Relaxed point defects in LaMg3P3 (P63/mmc)

Each is one defect in a periodic cell, named by the atoms that it adds and removes. Nearby atoms may have rearranged, and its site needn't be the most stable one. Unless it was free, the lattice is the bulk crystal's, which may come from another functional.

La in place of one Mg atom (La15Mg41P42, charge +1), relaxed in r2SCAN:
98
Lattice="-8.508 -7.3682 0 2.127 -11.0523 0 -2.127 -3.6841 21.0645" pbc="T T T"
La -2.129 -3.685 0.012
P -6.383 -13.44 1.594
P -0.064 -9.861 1.591
P -6.323 -6.169 1.596
P -2.154 -13.522 1.742
P -4.258 -9.828 1.737
P 0.001 -2.43 1.742
P -2.105 -6.155 1.758
Mg -4.3 -12.283 2.765
Mg -0.03 -12.25 2.759
Mg -6.363 -8.561 2.763
Mg -2.106 -8.637 2.763
Mg -4.277 -4.948 2.764
Mg 0.045 -4.904 2.762
La -6.389 -15.972 2.997
Mg -2.115 -13.495 5.216
Mg -8.496 -9.837 5.216
Mg -4.25 -9.823 5.213
Mg -2.14 -6.142 5.183
P -4.278 -12.298 5.26
P 0.021 -12.246 5.255
P -6.383 -8.56 5.259
P -2.092 -8.609 5.258
P -4.288 -4.911 5.259
P 0.018 -4.941 5.257
P -6.379 -15.961 5.66
Mg -6.379 -13.475 5.842
Mg -0.022 -9.839 5.86
Mg -6.352 -6.154 5.853
Mg 0.008 -12.38 7.746
Mg -8.596 -12.248 7.747
Mg -4.164 -12.235 7.746
Mg -6.385 -8.705 7.744
Mg -2.219 -8.539 7.743
Mg -4.173 -4.863 7.747
Mg -6.38 -15.965 8.05
P -4.209 -17.224 8.731
P -6.377 -13.46 8.733
P -0.046 -9.849 8.727
P -2.113 -13.511 8.797
P -8.513 -9.843 8.797
P -4.254 -9.825 8.797
P -2.138 -6.134 8.804
La -6.381 -18.453 10.539
La -4.227 -14.727 10.546
La -6.378 -11.057 10.548
La -2.127 -11.054 10.544
La -0.023 -7.356 10.544
La -4.253 -7.372 10.555
La -2.127 -3.689 10.568
P -6.38 -15.966 12.203
P -8.503 -12.288 12.274
P -4.254 -12.288 12.27
P 0.007 -12.274 12.267
P -6.386 -8.594 12.283
P -2.118 -8.598 12.282
P -4.26 -4.909 12.299
Mg -4.283 -17.18 13.299
Mg -6.379 -13.531 13.299
Mg -2.121 -13.489 13.309
Mg -8.514 -9.829 13.309
Mg -4.25 -9.834 13.3
Mg 0.028 -9.821 13.301
Mg -2.116 -6.141 13.306
Mg -2.134 -15.963 15.71
Mg -6.382 -8.594 15.738
Mg -2.127 -8.593 15.747
P -8.506 -17.189 15.765
P -4.261 -17.19 15.763
P -6.382 -13.512 15.76
P -2.125 -13.508 15.77
Mg -8.51 -12.279 15.822
Mg -4.256 -12.281 15.815
P -8.507 -9.822 15.77
P -4.252 -9.823 15.762
P -2.131 -6.137 15.767
Mg -6.385 -15.963 15.95
Mg -0.001 -12.277 15.85
Mg -8.542 -17.179 18.232
Mg -4.213 -17.208 18.227
Mg -6.381 -13.488 18.222
Mg -2.134 -13.535 18.234
Mg -8.481 -9.812 18.234
Mg -4.256 -9.799 18.226
Mg -2.151 -6.15 18.229
P -8.51 -19.647 19.229
P -6.391 -15.96 19.198
P -8.502 -12.269 19.226
P -4.253 -12.287 19.23
P -2.136 -15.981 19.278
P -6.359 -8.594 19.269
P -2.142 -8.578 19.27
La -6.35 -18.401 20.922
La -2.164 -11.031 20.927
La -2.13 -3.724 20.924
La -4.296 -14.768 21.001
La -8.517 -14.686 20.999
La -6.338 -11.068 21.006

Mg in place of one La atom (La13Mg43P42, charge -1), loosely relaxed in r2SCAN:
98
Lattice="-8.508 -7.3682 0 2.127 -11.0523 0 -2.127 -3.6841 21.0645" pbc="T T T"
P 0.036 -9.844 1.727
P -6.417 -6.159 1.735
P -2.134 -6.144 1.737
P -0.001 -2.412 1.737
P -6.388 -13.51 1.757
P -2.123 -13.512 1.761
P -4.256 -9.822 1.769
Mg -6.387 -16.013 2.744
Mg 0.04 -12.254 2.743
Mg -6.428 -8.569 2.744
Mg -2.103 -8.601 2.743
Mg -4.272 -4.927 2.749
Mg -0.015 -4.895 2.744
Mg -4.256 -12.285 2.751
Mg -6.383 -13.511 5.119
Mg -2.126 -13.509 5.107
Mg -8.51 -9.819 5.117
Mg -4.259 -9.822 5.105
Mg 0.002 -9.827 5.138
Mg -6.387 -6.142 5.115
P -6.385 -15.963 5.238
P -4.257 -12.28 5.233
P -0.004 -12.28 5.237
P -6.385 -8.596 5.236
P -2.129 -8.598 5.228
Mg -2.128 -6.141 5.154
P -4.26 -4.913 5.233
P -0.002 -4.908 5.229
Mg -6.384 -15.966 7.725
Mg -8.508 -12.278 7.721
Mg -4.258 -12.282 7.722
Mg -0.003 -12.284 7.723
Mg -6.385 -8.599 7.722
Mg -2.132 -8.603 7.719
Mg -4.264 -4.912 7.723
P -4.257 -17.195 8.774
P -6.384 -13.508 8.776
P -2.132 -13.509 8.773
P -8.51 -9.826 8.777
P -4.256 -9.827 8.771
P -0.004 -9.826 8.772
P -2.13 -6.143 8.762
La -6.382 -18.42 10.54
La -4.255 -14.738 10.538
La -2.131 -11.052 10.537
La -6.376 -11.046 10.543
La -4.257 -7.371 10.538
La -0.005 -7.374 10.537
La -2.132 -3.685 10.536
P -6.384 -15.961 12.297
P -8.509 -12.282 12.281
P -4.256 -12.281 12.287
P -0.003 -12.28 12.282
P -6.382 -8.595 12.288
P -2.129 -8.595 12.286
P -4.254 -4.911 12.285
Mg -4.249 -17.193 13.333
Mg -6.383 -13.501 13.339
Mg -2.126 -13.507 13.335
Mg -8.511 -9.825 13.333
Mg -4.254 -9.823 13.333
Mg -0.006 -9.828 13.335
Mg -2.127 -6.138 13.335
P -8.51 -17.198 15.828
P -4.251 -17.192 15.826
P -6.384 -13.509 15.832
P -2.128 -13.51 15.821
P -8.509 -9.827 15.821
P -4.255 -9.825 15.824
P -2.127 -6.143 15.823
Mg -6.384 -15.966 15.904
Mg -6.387 -8.598 15.947
Mg -2.129 -8.595 15.949
Mg -2.124 -15.963 15.95
Mg -8.514 -12.28 15.951
Mg -4.254 -12.283 15.954
Mg -0.002 -12.287 15.962
Mg -8.498 -17.209 18.314
Mg -4.241 -17.179 18.312
Mg -6.403 -13.505 18.319
Mg -2.084 -13.537 18.314
Mg -8.55 -9.849 18.316
Mg -4.256 -9.824 18.309
Mg -2.126 -6.092 18.318
P -8.511 -19.693 19.321
P -6.381 -15.962 19.318
P -2.095 -15.946 19.321
P -8.546 -12.26 19.322
P -4.25 -12.288 19.291
P -6.387 -8.595 19.299
P -2.124 -8.593 19.297
La -6.413 -18.461 21.057
La -8.525 -14.687 21.058
La -4.211 -14.739 21.057
La -6.43 -11.064 21.055
La -2.114 -11.091 21.052
La -4.222 -7.324 21.057
Mg -2.131 -3.687 21.058
